Relaxed surfaces of Ba3Hf2O7 (I4/mmm)

Miller indices refer to the conventional cell with roughly a = 4.2 Å, c = 21.7 Å. A slab's termination, or an adsorbate's site, needn't be the most stable one. Unless it was free, the lattice is the bulk crystal's, which may come from another functional.

A (001) slab (3 Ba, 2 Hf and 7 O atoms), relaxed in r2SCAN:
12
Lattice="4.1738 0 0 0 4.1738 0 0 0 24.1841" pbc="T T F"
O 0 0 7.923
Ba 2.087 2.087 8.041
Hf 0 0 9.962
O 2.087 0 9.987
O 0 2.087 9.987
O 0 0 12.092
Ba 2.087 2.087 12.092
Hf 0 0 14.222
O 2.087 0 14.198
O 0 2.087 14.198
Ba 2.087 2.087 16.143
O 0 0 16.261

A (101) slab (18 Ba, 12 Hf and 42 O atoms), relaxed in r2SCAN:
72
Lattice="8.3476 0 0 -2.0869 11.1053 0 0 0 28.0983" pbc="T T F"
Ba -0.004 10.866 8.147
O 0.167 1.909 8.364
O 4.003 1.917 8.362
Ba 6.264 3.486 8.727
Ba 2.082 3.611 8.844
O -0.001 8.348 9.223
O 6.28 6.131 9.435
O 2.064 6.171 9.478
O 4.177 8.25 9.598
Hf 6.256 8.134 9.668
Hf 2.096 8.16 9.68
O 1.97 10.308 9.8
O 6.373 10.294 9.806
Hf 4.202 1.267 10.249
Hf -0.033 1.258 10.25
O 2.085 1.247 10.405
O 6.259 1.329 10.378
O -0.004 3.31 10.827
O 4.173 3.316 10.824
Ba -0.007 5.878 11.262
Ba 4.183 5.888 11.261
O 1.999 8.001 11.612
O 6.351 7.968 11.601
Ba -0.002 9.97 12.026
Ba 4.176 9.95 11.958
O -0.006 0.81 12.379
O 4.177 0.816 12.38
Ba 2.089 2.793 12.734
Ba 6.257 2.81 12.741
O 2.095 5.447 13.255
O 6.253 5.446 13.27
O 4.175 7.517 13.603
O 0 7.488 13.665
Hf 2.079 7.467 13.705
Hf 6.271 7.465 13.708
O 2.087 9.537 14.049
O 6.261 9.537 14.049
Hf -0.01 0.502 14.39
Hf 4.182 0.501 14.393
O 6.261 0.479 14.433
O 2.085 0.451 14.495
O 0.008 2.522 14.828
O 4.166 2.521 14.843
Ba 0.004 5.158 15.358
Ba 4.172 5.175 15.365
O 2.083 7.152 15.718
O 6.267 7.158 15.72
Ba -0.002 9.123 16.14
Ba 4.176 9.104 16.072
O 8.257 0 16.497
O 2.175 11.072 16.486
Ba 2.078 2.08 16.837
Ba 6.267 2.09 16.836
O 2.087 4.652 17.275
O 6.265 4.657 17.271
O 0.002 6.638 17.721
O 4.176 6.721 17.693
Hf 2.059 6.701 17.85
Hf 6.293 6.71 17.848
O 2.204 8.765 18.298
O 6.149 8.779 18.293
Hf 2.078 10.913 18.418
Hf 6.266 10.939 18.431
O -0.003 10.823 18.501
O 4.197 1.797 18.621
O -0.019 1.837 18.663
O 4.175 10.726 18.875
Ba 4.179 4.357 19.254
Ba -0.003 4.482 19.372
O 2.257 6.051 19.736
O 6.093 6.059 19.735
Ba 4.178 8.207 19.951

A (110) slab (12 Ba, 8 Hf and 28 O atoms), relaxed in r2SCAN:
48
Lattice="5.9027 0 0 -2.9513 10.9074 0 0 0 27.6053" pbc="T T F"
O 4.102 2.168 8.316
O -1.151 8.74 8.316
Ba 2.951 0 9.247
O 0 0 9.284
Ba 2.868 4.121 9.377
Ba 0.084 6.787 9.377
Hf -0.24 2.084 9.457
O 0.154 4.091 9.496
O 2.797 6.817 9.496
Hf 3.191 8.824 9.457
O 1.657 1.987 10.651
O 1.294 8.92 10.651
O 4.601 2.049 11.096
O -1.65 8.859 11.096
O 2.939 4.178 12.242
O 0.012 6.73 12.242
Hf 2.879 2.096 12.311
Ba -0.019 4.078 12.333
Ba 2.971 6.829 12.333
Hf 0.073 8.811 12.311
Ba 0 0 12.375
O 2.951 0 12.412
O 1.333 2.133 13.672
O 1.619 8.774 13.672
O 4.284 2.133 13.933
O -1.333 8.774 13.933
O 0 0 15.194
Ba 2.951 0 15.231
Hf -0.073 2.096 15.295
Ba 2.932 4.078 15.272
Ba 0.019 6.829 15.272
Hf 3.024 8.811 15.295
O -0.012 4.178 15.364
O 2.963 6.73 15.364
O 1.65 2.049 16.509
O 1.301 8.859 16.509
O 4.608 1.987 16.954
O -1.657 8.92 16.954
Hf 2.712 2.084 18.149
O 3.106 4.091 18.109
O -0.154 6.817 18.109
Hf 0.24 8.824 18.149
Ba -0.084 4.121 18.228
Ba 3.035 6.787 18.228
O 2.951 0 18.322
Ba 0 0 18.358
O 1.151 2.168 19.289
O 1.801 8.74 19.289

A (310) slab (24 Ba, 16 Hf and 56 O atoms), relaxed in r2SCAN:
96
Lattice="12.7485 0 0 5.916 11.2927 0 0 0 26.359" pbc="T T F"
O 2.446 0.197 8.121
O 7.246 1.952 8.246
O 11.523 6.162 8.192
O 10.612 3.458 8.309
Ba 4.817 0.059 8.661
Hf 9.119 2.218 8.737
Hf 12.483 4.535 8.67
Ba 3.718 6.792 8.728
Ba 7.511 9.163 8.704
O 14.231 5.577 8.867
O 6.574 6.123 9.193
O 10.076 8.8 9.226
O 13.476 2.77 9.28
O 9.866 0.535 9.386
Ba 12.728 7.811 9.601
Hf 1.807 1.125 9.742
Ba 9.411 5.844 9.663
O 15.333 8.906 9.718
Ba 5.933 3.568 9.857
O 5.93 11.191 9.864
Hf 16.883 10.205 10.04
O 3.666 2.063 10.051
O 5.279 8.501 10.199
O 8.685 3.026 10.456
O 12.07 4.843 10.595
O 8.647 10.719 10.803
Ba 14.879 4.283 11.15
O 4.334 5.824 11.068
Hf 6.222 6.802 11.06
O 8.027 7.891 11.146
Hf 9.816 9.076 11.207
Ba 11.508 2.233 11.257
O 11.555 10.229 11.302
Ba 7.888 0.179 11.366
O 10.899 7.314 11.69
O 1.404 1.71 11.886
O 7.166 5.132 11.88
O 16.577 10.581 11.918
O 6.514 2.322 12.359
Ba 4.113 0.994 12.522
Hf 8.242 3.475 12.529
Hf 11.811 5.636 12.458
Ba 15.887 7.95 12.523
O 10.003 4.603 12.587
O 13.642 6.581 12.579
Ba 6.686 10.145 12.572
O 5.77 7.505 13.048
O 9.335 1.74 13.061
O 12.746 3.906 13.298
O 9.478 9.434 13.311
O 12.077 1.043 13.772
Hf 13.839 2.171 13.83
Ba 5.219 4.652 13.837
Ba 8.563 6.794 13.787
Ba 12.11 8.989 13.836
O 14.355 10.358 13.78
Hf 10.269 0.01 13.901
O 2.818 3.325 14
O 11.42 6.358 14.441
O 2.166 0.514 14.479
O 7.928 3.936 14.473
O 17.098 9.625 14.669
Ba 14.193 5.467 14.993
Ba 10.572 3.414 15.102
O 3.694 6.71 15.057
Ba 7.202 1.363 15.209
Hf 5.432 7.863 15.152
O 7.221 9.048 15.213
Hf 9.026 10.137 15.299
O 10.915 11.115 15.291
O 6.601 6.22 15.556
O 10.011 0.803 15.764
O 13.395 2.62 15.903
O 9.969 8.438 16.16
O 5.666 3.584 16.308
Hf 11.114 6.734 16.319
Ba 3.399 2.078 16.502
O 9.318 5.748 16.495
Hf 7.526 4.521 16.617
O 12.664 8.033 16.641
Ba 5.837 11.095 16.696
Ba 15.269 9.128 16.758
O 12.214 5.112 16.973
O 8.604 2.877 17.079
O 5.172 8.139 17.133
O 8.674 10.816 17.166
O 7.85 0.07 17.492
Hf 12.962 3.429 17.622
Ba 11.53 10.147 17.631
Hf 9.597 1.111 17.689
Ba 4.515 5.587 17.698
Ba 7.738 7.776 17.655
O 11.469 2.188 18.05
O 2.086 3.694 18.113
O 6.886 5.449 18.238
O 16.474 10.777 18.167

A (316) slab (27 Ba, 18 Hf and 63 O atoms), relaxed in r2SCAN:
108
Lattice="12.7485 0 0 5.466 12.0137 0 0 0 28.5861" pbc="T T F"
O 9.363 5.454 7.61
Hf 9.815 4.035 8.778
Ba 9.081 7.507 9.019
O 11.692 3.566 9.123
O 8.531 2.574 9.153
O 11.478 8.378 9.375
Ba 14.099 9.461 9.528
O 5.793 1.892 9.583
O 17.031 10.136 9.605
Ba 6.778 11.267 9.668
O 14.395 4.301 9.883
Hf 7.479 0.981 9.973
Hf 13.267 2.777 10.211
Ba 6.561 4.166 10.423
O 9.461 5.089 10.406
O 9.053 10.127 10.411
O 12.024 11.186 10.361
Ba 12.399 6.123 10.531
O 14.717 11.913 10.459
O 12.081 0.982 10.633
O 2.004 1.453 10.708
O 14.942 7.259 10.728
Ba 4.757 8.034 10.913
Hf 10.953 9.501 10.954
Hf 16.555 11.314 11.153
O 7.216 6.804 11.319
Ba 4.408 0.847 11.441
O 10.019 7.735 11.704
O 7.427 1.732 11.772
O 12.779 8.801 11.913
Ba 10.082 2.634 11.952
O 12.799 3.469 11.996
Ba 2.78 4.65 12.041
O 5.667 10.487 12.035
O 15.558 9.672 12.073
Hf 8.952 6.086 12.263
Hf 14.556 7.928 12.59
O 5.161 3.527 12.673
Ba 7.966 9.405 12.832
O 7.916 4.347 12.851
O 10.589 10.402 12.905
O 10.708 5.211 13.068
O 13.497 6.192 13.148
Ba 13.419 11.26 13.072
O 10.784 0.201 13.174
Ba 0.723 1.032 13.209
O 3.632 7.123 13.269
Hf 6.848 2.697 13.567
Hf 12.515 4.459 13.88
O 5.802 0.99 14.106
O 8.519 6.962 14.06
O 2.948 0.024 14.162
Ba 5.871 5.984 14.174
O 8.649 1.865 14.293
Ba 11.382 7.872 14.293
O 14.35 3.707 14.424
Ba 16.893 9.76 14.412
O 11.496 2.74 14.48
O 14.245 8.783 14.526
Hf 10.249 11.285 14.706
Hf 10.45 1.033 15.02
O 6.384 8.621 15.317
Ba 3.827 2.698 15.378
O 6.514 3.529 15.412
O 9.267 9.552 15.439
Ba 9.345 4.484 15.514
O 12.056 10.533 15.518
O 12.175 5.342 15.681
O 14.848 11.397 15.735
Ba 14.798 6.339 15.754
O 12.137 0.203 15.913
Hf 8.208 7.816 15.997
Hf 13.812 9.658 16.323
O 7.206 6.072 16.513
Ba 7.236 11.094 16.545
O 4.499 0.261 16.59
Ba 7.216 1.096 16.634
O 4.349 5.257 16.552
O 9.985 6.943 16.673
O 9.871 1.998 16.815
O 12.745 8.01 16.883
Ba 12.89 2.884 17.145
O 15.548 8.94 17.268
Hf 6.209 4.43 17.433
Hf 11.811 6.243 17.632
Ba 5.259 7.71 17.674
O 2.546 2.277 17.878
O 7.822 8.485 17.858
O 5.217 2.748 17.953
O 8.047 3.831 18.127
Ba 10.365 9.621 18.055
O 10.74 4.558 18.225
O 13.711 5.617 18.176
O 13.303 10.655 18.18
Ba 16.203 11.578 18.163
Hf 4.031 0.953 18.376
Hf 9.819 2.749 18.614
O 8.369 11.443 18.704
Ba 3.237 4.477 18.918
O 11.505 1.838 19.003
O 5.733 5.608 18.981
Ba 8.665 6.284 19.058
O 11.286 7.366 19.211
O 8.767 1.157 19.433
O 5.606 0.164 19.463
Ba 13.683 8.237 19.567
Hf 12.949 11.709 19.808
O 13.401 10.29 20.976

A (100) slab (15 Ba, 10 Hf and 35 O atoms), relaxed in r2SCAN:
60
Lattice="4.1738 0 0 0 21.8148 0 0 0 24.1476" pbc="T T F"
O 2.087 2.112 7.91
O 2.087 8.803 7.894
O 2.087 13.012 7.894
O 2.087 19.703 7.91
O 0 0 7.968
Hf 0 2.108 8.022
Ba 0 6.78 8.026
Ba 0 10.907 8.043
Ba 0 15.035 8.026
Hf 0 19.707 8.022
O 0 4.185 8.171
O 0 17.63 8.171
Ba 2.087 0 9.904
O 2.087 6.706 9.909
Hf 2.087 8.786 9.935
Hf 2.087 13.029 9.935
O 2.087 15.109 9.909
O 0 2.026 9.987
Ba 2.087 4.039 9.957
O 0 8.826 9.981
O 2.087 10.907 9.964
O 0 12.988 9.981
Ba 2.087 17.776 9.957
O 0 19.788 9.987
O 0 0 12.074
Hf 0 2.091 12.074
O 2.087 2.085 12.074
O 0 4.175 12.074
Ba 0 6.833 12.074
O 2.087 8.77 12.074
Ba 0 10.907 12.074
O 2.087 13.045 12.074
Ba 0 14.982 12.074
O 0 17.64 12.074
Hf 0 19.724 12.074
O 2.087 19.729 12.074
Ba 2.087 0 14.243
O 0 2.026 14.161
Ba 2.087 4.039 14.191
O 2.087 6.706 14.238
O 0 8.826 14.167
Hf 2.087 8.786 14.213
O 2.087 10.907 14.184
O 0 12.988 14.167
Hf 2.087 13.029 14.213
O 2.087 15.109 14.238
Ba 2.087 17.776 14.191
O 0 19.788 14.161
O 0 4.185 15.977
O 0 17.63 15.977
Hf 0 2.108 16.126
Ba 0 6.78 16.122
Ba 0 10.907 16.104
Ba 0 15.035 16.122
Hf 0 19.707 16.126
O 0 0 16.179
O 2.087 2.112 16.238
O 2.087 19.703 16.238
O 2.087 8.803 16.253
O 2.087 13.012 16.253

A (211) slab (36 Ba, 24 Hf and 84 O atoms), relaxed in r2SCAN:
144
Lattice="11.2997 0 0 -4.6251 18.0837 0 0 0 26.9587" pbc="T T F"
O 3.04 4.173 8.207
O 6.601 10.375 8.232
Ba -3.822 15.654 8.157
O -3.022 12.908 8.303
O 0.769 13.267 8.279
O 8.85 1.265 8.354
Ba 5.795 5.286 8.482
Ba 3.454 14.293 8.486
O -0.66 3.553 8.561
O -2.412 17.8 8.785
Hf 1.187 4.304 8.853
O 0.111 9.055 8.851
Hf -1.102 13.296 8.868
O 5.101 16.465 8.936
O 7.111 7.473 9.049
O 6.531 2.917 9.107
Hf 8.626 3.036 9.064
O 4.308 11.99 9.134
Hf 6.362 12.087 9.052
Ba -2.422 9.511 9.158
Ba 3.945 1.942 9.365
Ba 1.67 10.953 9.432
O -1.422 15.035 9.647
Ba -0.086 0.881 9.69
O 0.968 5.99 9.752
O 6.028 14.069 9.774
O 8.209 4.945 9.922
Ba 2.852 18.019 9.942
Ba 5.17 8.986 9.953
O 1.55 3.198 10.412
Hf 0.508 7.936 10.406
O -0.865 12.22 10.446
O 2.539 8.426 10.546
Hf -1.748 16.994 10.492
O 0.215 17.522 10.474
O -1.55 7.399 10.742
Hf 7.775 6.739 10.766
Hf 5.431 15.81 10.814
O -3.837 16.321 10.751
O 8.928 2.366 10.895
O 6.711 11.431 10.87
O 3.401 15.156 10.883
O 5.704 6.078 11.036
Ba 3.147 5.738 11.407
O 2.41 0.619 11.512
Ba 0.837 14.747 11.451
O 0.171 9.645 11.601
Ba -0.809 4.711 11.691
O 7.279 8.6 11.744
O 4.991 17.658 11.688
Ba -3.104 13.724 11.754
Ba 6.62 3.613 11.931
O 4.013 2.989 12.047
O 1.682 12.118 12.043
Ba 4.329 12.62 11.957
Hf 2.041 2.448 12.372
O 0.815 6.998 12.443
Hf -0.277 11.46 12.371
O -1.419 16.041 12.412
O 0 1.93 12.519
Hf 9.289 1.376 12.741
O 8.113 5.864 12.738
Hf 7.005 10.399 12.699
O -2.284 10.947 12.669
O 5.728 14.844 12.69
O 7.269 0.909 12.912
O 4.946 10.031 12.865
Ba 2.373 9.247 13.097
Ba 4.675 0.271 13.164
O 1.608 4.301 13.24
O -0.712 13.339 13.253
Ba -1.547 8.265 13.426
Ba -3.849 17.329 13.533
O 8.921 3.209 13.719
O 6.616 12.254 13.706
Ba 5.854 7.239 13.795
Ba 3.531 16.346 13.862
O 3.26 6.6 14.047
O 0.958 15.563 14.094
O 2.416 1.646 14.221
Hf 1.24 6.133 14.217
O 0.176 10.749 14.269
O -3.112 14.647 14.29
Hf -1.101 15.195 14.259
O -0.771 5.579 14.44
O 9.714 0.511 14.516
O 7.323 9.552 14.547
Hf 8.487 5.062 14.587
Hf 6.181 14.134 14.587
O 6.516 4.52 14.912
O 4.221 13.475 14.915
Ba 3.909 3.896 15.027
Ba 1.575 12.973 15.002
Ba -2.292 11.869 15.205
O -1.376 16.993 15.215
Ba 0.038 2.799 15.267
O 0.912 7.935 15.271
O 8.119 6.89 15.447
O 5.733 15.948 15.358
Ba 5.067 10.847 15.508
Ba 7.382 1.771 15.552
O 4.824 1.432 15.922
O 1.6 5.144 16.063
Hf 0.473 9.783 16.145
O 2.503 10.437 16.076
O -0.807 14.162 16.088
O 0.779 0.11 16.217
Hf 2.754 0.771 16.193
O -1.559 9.272 16.208
O 3.365 17.168 16.413
O 8.979 4.312 16.547
O 5.689 8.071 16.485
Hf 7.651 8.599 16.466
O 6.768 13.373 16.513
Hf 5.395 17.657 16.553
O 2.319 2.565 17.037
Ba 3.052 7.574 17.017
Ba 0.734 16.607 17.005
O 9.56 1.52 17.207
O -0.124 11.525 17.185
Ba -0.685 6.628 17.269
O 7.326 10.558 17.312
Ba 4.233 14.64 17.527
Ba 6.584 5.568 17.594
O 1.596 13.603 17.825
Ba -2.974 16.082 17.8
O 3.418 0.037 17.909
Hf 1.903 4.474 17.895
O 3.998 4.592 17.852
Hf -0.459 13.506 17.907
O 0.802 9.128 18.022
Hf 9.342 3.206 18.106
Hf 7.006 12.297 18.091
O 5.793 16.538 18.107
O 8.316 7.793 18.173
O -0.111 3.956 18.398
Ba 4.734 2.223 18.476
Ba 2.449 11.3 18.473
O 1.679 6.245 18.605
O 5.135 12.326 18.68
O -2.374 12.685 18.655
O -0.697 15.218 18.727
O 7.489 3.337 18.751
Ba -1.574 9.939 18.801
